Relaxed structures from a DFT study of these cases:
- the reaction Al(HCOO)2* + F* + HCOOH(g) → Al(HCOO)3* + HF(g) at a top Al atom (originally bonded to 3 O and 3 F) on fluorinated α-Al2O3(0001), with 15.3 F per nm²
- the reaction Al(HCOO)3* → Al vacancy + Al(HCOO)3(g) at a top Al atom (originally bonded to 3 O and 3 F) on fluorinated α-Al2O3(0001), with 15.3 F per nm²
- the reaction Al* + 3 F* → Al vacancy + AlF3(g) at a top Al atom (originally bonded to 3 O and 3 F) on fluorinated α-Al2O3(0001), with 15.3 F per nm²
- the reaction Al* + 3 F* + 3 HCOOH(g) → Al vacancy + Al(HCOO)3(g) + 3 HF(g) at a top Al atom (originally bonded to 3 O and 3 F) on fluorinated α-Al2O3(0001), with 15.3 F per nm²
- a top Al atom (originally bonded to 3 O and 3 F) carrying 2 HCOO (the surface has 2 F fewer) on fluorinated α-Al2O3(0001), with 15.3 F per nm²
- a top Al atom (originally bonded to 3 O and 3 F) carrying 3 HCOO (the surface has 3 F fewer) on fluorinated α-Al2O3(0001), with 15.3 F per nm²

They can include metastable forms and reference structures, such as a clean host or a free molecule. Learned potentials proposed many of the starting structures, and made any amorphous part.

A slab (Al42C3F39H3O48), relaxed in r2SCAN+rVV10 with the first 28 atoms held:
135
Lattice="12.5758 0 0 -6.2879 10.891 0 0 0 25" pbc="T T F"
F 10.91 0.639 6
F 1.387 1.123 6.001
F 3.873 1.349 6.001
F 6.419 2.195 6.001
F 9.472 2.679 6
F -0.618 2.905 6
F 1.928 3.751 6
F 4.981 4.235 6
F 7.466 4.461 6
F -2.563 5.307 6
F 0.489 5.791 6
F 2.975 6.017 6
F 5.521 6.863 6
F -4.002 7.347 6
F -1.516 7.573 6
F 1.03 8.419 6.001
F 4.082 8.903 6
F 6.568 9.129 6
F -3.462 9.975 6
F -0.409 10.459 6
F 2.077 10.684 6
Al 5.391 1.038 6.824
Al 0.899 2.593 6.824
Al 8.984 4.149 6.824
Al 4.492 5.705 6.824
Al 0.001 7.261 6.824
Al -4.491 8.817 6.824
Al 3.594 10.373 6.824
Al 1.799 5.185 7.146
Al -2.694 6.739 7.145
Al 0.898 9.858 7.146
Al 2.669 0.514 7.162
Al 10.797 2.056 7.163
Al 6.291 3.631 7.153
Al 5.397 8.324 7.164
O 9.57 0.929 8.033
O 2.316 2.145 8.029
O 6.984 7.819 8.044
O 4.275 0.086 8.076
O 6.768 0.558 8.07
O -0.203 1.642 8.072
O 5.118 2.486 8.079
O 7.868 3.192 8.075
O 10.37 3.663 8.075
O 0.632 4.051 8.07
O 3.388 4.758 8.071
O 5.882 5.226 8.085
O 8.718 5.582 8.071
O -1.107 6.294 8.073
O 1.389 6.779 8.068
O 4.224 7.149 8.084
O -3.096 8.314 8.059
O -0.281 8.701 8.067
O 2.465 9.409 8.06
O 4.968 9.893 8.077
O -4.77 10.241 8.078
Al 8.086 1.554 8.872
Al 3.593 3.126 8.856
Al -0.894 4.654 8.877
Al 7.208 6.216 8.865
Al 2.694 7.791 8.858
Al -1.809 9.331 8.858
Al 12.571 0.006 9.119
Al 5.385 1.043 9.426
Al 0.906 2.589 9.391
Al 8.996 4.122 9.43
Al 4.512 5.729 9.437
Al -0.004 7.252 9.421
Al -4.523 8.808 9.397
Al 3.597 10.396 9.394
O 1.186 1.024 10.142
O 8.345 0.104 10.236
O 11.117 0.495 10.179
O 1.295 8.254 10.246
O 3.776 8.756 10.246
O 6.565 9.37 10.192
O -3.173 9.782 10.208
O -0.692 10.3 10.243
O 3.862 1.678 10.281
O 6.691 2.037 10.257
O 9.206 2.504 10.258
O -0.596 3.218 10.253
O 2.22 3.606 10.255
O 4.724 4.088 10.258
O 7.469 4.778 10.253
O -2.284 5.132 10.256
O 0.213 5.626 10.259
O 2.977 6.334 10.252
O 5.8 6.734 10.317
O 8.307 7.173 10.256
O -1.513 7.881 10.258
Al 2.608 0.474 11.007
Al 10.886 1.957 11.143
Al -2.678 6.726 11.146
Al 5.384 8.437 11.101
Al 0.884 9.86 11.137
Al 6.309 3.623 11.167
Al 1.793 5.187 11.15
Al 3.615 3.136 11.445
Al 2.694 7.766 11.442
Al 8.122 1.553 11.459
Al -0.903 4.624 11.473
Al 7.19 6.221 11.456
Al -1.808 9.348 11.454
F -4.73 10.485 12.187
F 7.091 0.4 12.322
F 9.628 1.203 12.328
F 5.102 2.82 12.341
F 7.609 3.006 12.328
F -1.871 3.431 12.324
F 0.627 4.35 12.335
F 3.116 4.582 12.334
F 6.192 5.07 12.345
F 8.701 5.913 12.331
F -1.395 6.095 12.328
F 1.687 6.619 12.325
F 4.219 7.519 12.317
F -2.822 8.179 12.326
F -0.303 9.051 12.321
F 2.175 9.213 12.32
F -2.334 10.816 12.275
F -0.38 1.427 12.394
O 2.517 1.987 12.465
O 6.778 7.766 12.484
O 5.14 9.832 12.528
Al 0.291 0.032 13.291
C 7.275 8.131 13.62
C 4.486 10.074 13.617
C 2.176 2.009 13.695
H 3.507 9.643 13.796
O 7.145 9.246 14.138
O 1.399 1.195 14.231
H 7.847 7.366 14.151
H 2.6 2.807 14.312
O 5.057 10.824 14.437
